Relaxed surfaces of Gd3Ga5O12 (Ia-3d)

Miller indices refer to the conventional cell with roughly a = 12.6 Å. A slab's termination, or an adsorbate's site, needn't be the most stable one. Unless it was free, the lattice is the bulk crystal's, which may come from another functional.

A (100) slab (40 Ga, 24 Gd and 96 O atoms), relaxed in r2SCAN+rVV10 with the first 68 atoms held:
160
Lattice="12.3391 0 0 0 12.3391 0 0 0 27.7191" pbc="T T F"
O 10.499 0.355 11.646
O 1.841 5.814 11.646
O 8.01 6.525 11.646
O 4.329 11.984 11.646
O 0.671 1.841 11.962
O 11.668 4.329 11.962
O 5.499 8.01 11.962
O 6.84 10.499 11.962
Ga 0 0 12.317
Ga 6.17 0 12.317
Gd 3.085 1.542 12.317
Ga 9.254 1.542 12.317
Ga 3.085 4.627 12.317
Gd 9.254 4.627 12.317
Ga 0 6.17 12.317
Ga 6.17 6.17 12.317
Gd 3.085 7.712 12.317
Ga 9.254 7.712 12.317
Ga 3.085 10.797 12.317
Gd 9.254 10.797 12.317
O 5.499 1.841 12.672
O 6.84 4.329 12.672
O 0.671 8.01 12.672
O 11.668 10.499 12.672
O 8.01 0.355 12.988
O 4.329 5.814 12.988
O 10.499 6.525 12.988
O 1.841 11.984 12.988
O 9.925 2.73 13.561
O 2.414 3.44 13.561
O 8.583 8.899 13.561
O 3.756 9.609 13.561
Gd 0 3.085 13.86
Ga 6.17 3.085 13.86
Ga 0 9.254 13.86
Gd 6.17 9.254 13.86
O 11.984 0.671 14.158
O 0.355 5.499 14.158
O 6.525 6.84 14.158
O 5.814 11.668 14.158
O 3.44 1.244 14.731
O 8.899 4.925 14.731
O 2.73 7.414 14.731
O 9.609 11.095 14.731
O 7.414 2.414 15.047
O 4.925 3.756 15.047
O 11.095 8.583 15.047
O 1.244 9.925 15.047
Gd 1.542 0 15.402
Ga 4.627 0 15.402
Gd 7.712 0 15.402
Ga 10.797 0 15.402
Ga 3.085 3.085 15.402
Ga 9.254 3.085 15.402
Ga 1.542 6.17 15.402
Gd 4.627 6.17 15.402
Ga 7.712 6.17 15.402
Gd 10.797 6.17 15.402
Ga 3.085 9.254 15.402
Ga 9.254 9.254 15.402
O 1.244 2.414 15.757
O 11.095 3.756 15.757
O 4.925 8.583 15.757
O 7.414 9.925 15.757
O 9.609 1.244 16.073
O 2.73 4.925 16.073
O 8.899 7.414 16.073
O 3.44 11.095 16.073
Gd 12.279 3.178 7.832
O 6.433 11.881 7.948
O 0.281 0.974 8.019
O 5.898 6.566 7.953
Ga 0.929 10.029 8.002
O 12.037 5.376 8.053
O 2.325 11.143 8.304
O 1.675 8.468 8.529
O 3.323 4.826 8.631
O 9.656 7.543 8.589
O 11.608 10.206 8.566
O 9.03 1.286 8.687
O 4.857 2.275 8.931
O 7.545 3.879 8.917
Ga 7.723 0.017 9.053
Ga 4.69 6.01 9.104
Ga 1.463 0.206 9.215
Gd 7.62 6.191 9.171
Ga 10.821 6.246 9.184
Gd 4.77 12.326 9.181
Gd 10.82 0.079 9.263
Gd 1.572 6.061 9.298
Ga 3.279 3.082 9.379
Ga 9.113 3.097 9.395
Ga 9.095 9.106 9.412
O 11.047 2.598 9.526
O 1.269 3.594 9.506
Ga 3.232 9.051 9.461
O 4.771 9.954 9.628
O 9.031 10.986 9.616
O 7.403 8.535 9.685
O 2.709 1.258 9.924
O 9.717 4.975 9.905
O 3.494 7.263 9.952
O 12.054 6.93 10.439
O 6.624 0.606 10.49
O 5.786 5.453 10.517
O 0.369 11.731 10.499
Gd 6.201 3.082 10.565
Ga 6.118 9.27 10.697
Ga -0.001 3.09 10.797
Gd 12.303 9.27 10.792
O 3.768 3.437 11.15
O 10 8.929 11.101
O 2.333 9.592 11.072
O 8.577 2.74 11.155
O 5.82 0.737 16.587
O 6.507 5.449 16.589
O 0.353 6.876 16.572
O 11.987 11.599 16.558
Gd 6.247 3.111 16.905
Ga 6.168 9.251 16.921
Ga 12.334 3.08 17.039
O 3.797 2.747 17.244
O 8.509 3.423 17.22
O 2.455 8.871 17.249
Gd 12.326 9.241 17.164
O 9.845 9.651 17.262
O 1.868 0.465 17.85
O 10.444 5.698 17.823
O 4.334 6.481 17.861
O 7.951 12.116 17.984
O 11.719 1.712 18.079
O 0.682 4.402 18.114
O 6.628 7.97 18.196
O 5.686 10.53 18.187
Ga 6.098 0.094 18.329
Ga 6.226 6.077 18.336
Ga 0.015 6.205 18.333
Ga 12.253 12.243 18.336
Gd 2.925 4.67 18.409
Gd 9.324 7.712 18.445
Ga 3.183 1.51 18.484
Gd 9.495 1.617 18.522
Gd 2.994 10.755 18.451
Ga 9.164 4.581 18.604
Ga 3.102 7.722 18.563
Ga 9.198 10.816 18.581
O 11.517 7.841 18.766
O 0.814 10.649 18.767
O 5.443 4.475 19.015
O 4.36 0.195 19.086
O 6.527 1.853 19.056
O 7.949 5.937 19.065
O 1.822 6.525 19.084
O 10.514 11.956 19.121
O 3.968 8.912 19.681
O 8.332 9.601 19.679
Ga 5.225 2.851 19.755
O 9.568 3.318 19.782
O 3.426 2.765 19.906
Gd 6.165 9.255 19.886

A (110) slab (40 Ga, 24 Gd and 96 O atoms), relaxed in r2SCAN+rVV10 with the first 84 atoms held:
160
Lattice="10.6859 0 0 -3.562 10.0748 0 0 0 32.8301" pbc="T T F"
Ga 1.781 2.519 12.053
Ga 7.124 2.519 12.053
Ga 0 7.556 12.053
Ga 5.343 7.556 12.053
O 7.594 4.44 12.276
O 4.873 5.634 12.276
O 0.901 0.887 12.778
O 0.88 9.188 12.778
O 3.436 1.783 12.88
O -1.655 8.291 12.88
Ga 9.795 0.63 13.143
O 8.779 2.17 13.103
Gd -0.89 4.408 13.143
Gd 2.671 5.667 13.143
O 3.688 7.905 13.103
Ga 2.671 9.445 13.143
O 1.311 3.673 13.605
O 0.47 6.402 13.605
O 6.244 2.706 13.828
O 6.223 7.369 13.828
Gd 2.671 0 14.234
Ga 4.452 2.519 14.234
Gd 6.233 5.037 14.234
Ga -2.671 7.556 14.234
O 4.032 4.27 14.639
O 8.435 5.805 14.639
O 9.441 0.059 14.862
O 3.026 10.016 14.862
Gd 8.014 1.889 15.324
Ga 0.89 3.148 15.324
Ga 0.89 6.926 15.324
Gd 4.452 8.186 15.324
O -0.901 3.593 15.365
O 2.682 6.482 15.365
O 4.098 1.315 15.588
O -2.317 8.76 15.588
O 1.245 1.374 15.69
O 0.536 8.701 15.69
O 7.25 3.953 16.192
O 5.217 6.121 16.192
Ga 0 0 16.415
Ga 5.343 0 16.415
Ga -1.781 5.037 16.415
Ga 3.562 5.037 16.415
O 1.907 3.953 16.638
O -0.126 6.121 16.638
O 6.588 1.374 17.141
O 5.879 8.701 17.141
O 9.441 1.315 17.242
O 3.026 8.76 17.242
Gd 2.671 1.889 17.506
Ga 6.233 3.148 17.506
O 4.442 3.593 17.465
O 8.025 6.482 17.465
Ga 6.233 6.926 17.506
Gd -0.89 8.186 17.506
O 4.098 0.059 17.968
O -2.317 10.016 17.968
O -1.311 4.27 18.191
O 3.092 5.805 18.191
Gd 8.014 0 18.596
Ga -0.89 2.519 18.596
Gd 0.89 5.037 18.596
Ga 2.671 7.556 18.596
O 0.901 2.706 19.002
O 0.88 7.369 19.002
O 6.654 3.673 19.225
O 5.813 6.402 19.225
Ga 4.452 0.63 19.687
O 3.436 2.17 19.727
Gd 4.452 4.408 19.687
Gd 8.014 5.667 19.687
O -1.655 7.905 19.727
Ga -2.671 9.445 19.687
O 8.779 1.783 19.951
O 3.688 8.291 19.951
O 6.244 0.887 20.052
O 6.223 9.188 20.052
O 2.251 4.44 20.554
O -0.47 5.634 20.554
Ga 1.781 2.519 20.778
Ga 7.124 2.519 20.778
Ga 0 7.556 20.778
Ga 5.343 7.556 20.778
O 6.382 8.484 7.759
O -0.821 7.21 8.023
Ga -3.191 9.787 8.012
O -1.402 10.071 8.041
O 7.32 1.008 8.186
O 1.827 3.218 8.313
O -1.174 3.536 8.44
Ga -0.094 8.652 8.733
Ga 2.666 1.696 8.764
Gd 6.653 2.857 8.772
O 1.93 6.03 8.773
O 4.465 1.714 8.866
Gd 5.869 6.682 8.858
Gd -0.315 5.4 9.025
Ga 2.734 4.471 9.217
O 4.583 4.797 9.185
O 7.387 5.149 9.276
O 1.695 8.998 9.252
O 10.328 0.654 9.42
Ga -0.782 2.49 9.842
Gd 4.442 10.04 9.826
Ga 2.416 7.421 9.898
O 4.259 7.687 10.159
O 8.136 2.205 10.443
O -0.571 8.741 10.544
O 2.228 1.304 10.567
Gd 4.467 0.674 10.91
O 6.871 7.271 10.871
O 5.623 2.82 10.98
Ga 4.67 4.326 11.019
Ga 7.871 5.692 10.959
Gd -2.605 9.469 11.079
O 0.155 3.247 11.227
O 2.828 4.076 11.154
O -1.02 5.98 11.224
O 1.634 6.819 11.407
O 6.635 0.52 11.766
O 5.831 9.45 11.853
O 0.488 9.45 20.977
O 1.293 0.52 21.064
O 6.977 6.819 21.422
O 5.499 3.247 21.604
O 4.323 5.981 21.606
O 8.171 4.077 21.675
Ga -0.673 4.326 21.811
Gd 2.738 9.469 21.752
Gd 9.81 0.673 21.92
O 0.28 2.82 21.85
Ga 2.528 5.692 21.871
O 1.528 7.27 21.959
O 7.571 1.304 22.263
O 4.772 8.741 22.286
O 2.793 2.205 22.387
O -1.084 7.688 22.672
Ga 7.759 7.421 22.932
Ga 4.561 2.491 22.988
Gd -0.9 10.04 23.004
O 4.985 0.655 23.41
Ga 8.075 4.471 23.611
O -0.761 4.797 23.645
O 2.044 5.149 23.554
O 7.038 8.998 23.578
Gd 5.026 5.4 23.806
O 9.808 1.714 23.965
Gd 0.525 6.682 23.972
Ga 8.009 1.697 24.065
Gd 1.31 2.857 24.058
O 7.271 6.03 24.057
Ga 5.249 8.653 24.097
O 4.167 3.536 24.39
O 7.168 3.218 24.515
O 1.978 1.008 24.645
O 4.52 7.211 24.807
Ga 2.152 9.787 24.818
O 3.94 10.071 24.789
O 1.038 8.485 25.07

A (100) slab (40 Ga, 24 Gd and 96 O atoms), relaxed in r2SCAN+rVV10 with the first 64 atoms held:
160
Lattice="12.3391 0 0 0 12.3391 0 0 0 27.4209" pbc="T T F"
O 1.841 0.355 11.646
O 10.499 5.814 11.646
O 4.329 6.525 11.646
O 8.01 11.984 11.646
O 11.668 1.841 11.962
O 0.671 4.329 11.962
O 6.84 8.01 11.962
O 5.499 10.499 11.962
Ga 0 0 12.317
Ga 6.17 0 12.317
Ga 3.085 1.542 12.317
Gd 9.254 1.542 12.317
Gd 3.085 4.627 12.317
Ga 9.254 4.627 12.317
Ga 0 6.17 12.317
Ga 6.17 6.17 12.317
Ga 3.085 7.712 12.317
Gd 9.254 7.712 12.317
Gd 3.085 10.797 12.317
Ga 9.254 10.797 12.317
O 6.84 1.841 12.672
O 5.499 4.329 12.672
O 11.668 8.01 12.672
O 0.671 10.499 12.672
O 4.329 0.355 12.988
O 8.01 5.814 12.988
O 1.841 6.525 12.988
O 10.499 11.984 12.988
O 2.414 2.73 13.561
O 9.925 3.44 13.561
O 3.756 8.899 13.561
O 8.583 9.609 13.561
Gd 0 3.085 13.86
Ga 6.17 3.085 13.86
Ga 0 9.254 13.86
Gd 6.17 9.254 13.86
O 0.355 0.671 14.158
O 11.984 5.499 14.158
O 5.814 6.84 14.158
O 6.525 11.668 14.158
O 8.899 1.244 14.731
O 3.44 4.925 14.731
O 9.609 7.414 14.731
O 2.73 11.095 14.731
O 4.925 2.414 15.047
O 7.414 3.756 15.047
O 1.244 8.583 15.047
O 11.095 9.925 15.047
Ga 1.542 0 15.402
Gd 4.627 0 15.402
Ga 7.712 0 15.402
Gd 10.797 0 15.402
Ga 3.085 3.085 15.402
Ga 9.254 3.085 15.402
Gd 1.542 6.17 15.402
Ga 4.627 6.17 15.402
Gd 7.712 6.17 15.402
Ga 10.797 6.17 15.402
Ga 3.085 9.254 15.402
Ga 9.254 9.254 15.402
O 11.095 2.414 15.757
O 1.244 3.756 15.757
O 7.414 8.583 15.757
O 4.925 9.925 15.757
Ga 6.172 3.088 7.381
Ga 0.002 9.251 7.381
Gd 0.001 3.086 7.845
Gd 6.17 9.254 7.846
O 12.011 0.874 8.015
O 0.328 5.297 8.015
O 6.498 7.042 8.015
O 5.842 11.465 8.016
O 3.391 1.272 8.592
O 8.949 4.897 8.592
O 2.78 7.442 8.592
O 9.56 11.067 8.592
O 7.411 2.366 8.79
O 4.929 3.803 8.791
O 11.099 8.536 8.791
O 1.241 9.973 8.791
Ga 10.799 0.015 9.13
Ga 1.541 6.155 9.131
Ga 7.711 6.184 9.132
Ga 4.629 12.324 9.131
Gd 1.514 0.034 9.323
Gd 10.825 6.135 9.323
Gd 4.656 6.204 9.322
Gd 7.684 12.305 9.323
Ga 3.267 3.031 9.353
Ga 9.073 3.138 9.353
Ga 2.904 9.201 9.353
Ga 9.436 9.308 9.353
O 1.302 2.575 9.501
O 11.038 3.594 9.502
O 4.869 8.744 9.502
O 7.471 9.764 9.502
O 9.571 1.264 9.759
O 2.768 4.905 9.758
O 8.938 7.434 9.759
O 3.401 11.075 9.76
O 5.79 0.653 10.422
O 6.549 5.516 10.422
O 0.38 6.823 10.422
O 11.959 11.686 10.422
Ga 0 3.085 10.813
Gd 6.17 3.084 10.783
Gd 0 9.254 10.783
Ga 6.169 9.254 10.814
O 3.812 2.722 11.098
O 8.527 3.447 11.098
O 2.357 8.892 11.098
O 9.982 9.617 11.098
O 2.747 1.229 16.007
O 9.592 4.941 16.007
O 3.422 7.398 16.007
O 8.917 11.111 16.007
O 6.523 0.725 16.537
O 5.816 5.445 16.538
O 11.985 6.895 16.537
O 0.354 11.615 16.537
Ga 0 3.085 17.072
Ga 6.169 9.254 17.072
O 8.594 2.783 17.201
Gd 6.169 3.085 17.236
O 3.746 3.386 17.201
O 9.915 8.953 17.201
Gd 0 9.254 17.236
O 2.424 9.556 17.201
O 10.509 0.497 17.736
O 1.83 5.673 17.735
O 7.999 6.666 17.736
O 4.339 11.843 17.734
O 0.726 1.75 18.071
O 11.614 4.42 18.07
O 5.443 7.92 18.071
O 6.895 10.589 18.07
Ga 6.247 0.04 18.323
Ga 6.091 6.129 18.323
Ga 12.261 6.21 18.323
Ga 0.078 12.299 18.323
Gd 3.103 1.456 18.44
Gd 9.237 4.713 18.441
Gd 3.067 7.625 18.44
Gd 9.271 10.883 18.441
Ga 9.232 1.6 18.46
Ga 3.106 4.569 18.459
Ga 9.275 7.77 18.46
Ga 3.064 10.739 18.459
O 5.362 1.633 18.764
O 6.976 4.536 18.763
O 0.807 7.802 18.764
O 11.532 10.706 18.763
O 8.02 0.372 19.025
O 4.318 5.797 19.025
O 10.488 6.542 19.024
O 1.852 11.966 19.025
O 9.808 2.828 19.749
O 2.523 3.341 19.745
O 8.697 8.998 19.747
O 3.648 9.51 19.745
